Relaxed point defects in Ru3Ir7 (C2/m)

Each is one defect in a periodic cell, named by the atoms that it adds and removes. Nearby atoms may have rearranged, and its site needn't be the most stable one. Unless it was free, the lattice is the bulk crystal's, which may come from another functional.

One interstitial H atom (HIr14Ru6), relaxed in r2SCAN with the lattice free:
21
Lattice="1.0573 -3.8276 -5.3124 0.0027 -7.6638 0.0068 -5.859 -5.741 -5.3094" pbc="T T T"
Ru -4.794 -9.569 -10.615
Ir -3.724 -15.314 -9.021
Ir -3.728 -11.494 -9.021
Ir -5.317 -13.407 -7.955
Ir -5.312 -9.568 -7.96
Ru -2.636 -13.407 -7.424
Ru -2.679 -9.568 -7.406
Ir -4.265 -11.49 -6.368
Ir -4.262 -7.659 -6.37
Ir -1.596 -11.493 -5.841
Ir -1.596 -7.658 -5.845
Ru -5.852 -9.574 -5.3
Ir -3.188 -9.576 -4.762
Ir -3.215 -5.743 -4.801
Ir -0.49 -5.746 -4.262
Ir -0.524 -9.574 -4.236
Ru -2.143 -7.708 -3.175
Ru -2.147 -3.786 -3.177
H -2.188 -5.751 -3.142
Ir -1.04 -5.748 -1.554
Ir -1.07 -1.915 -1.587
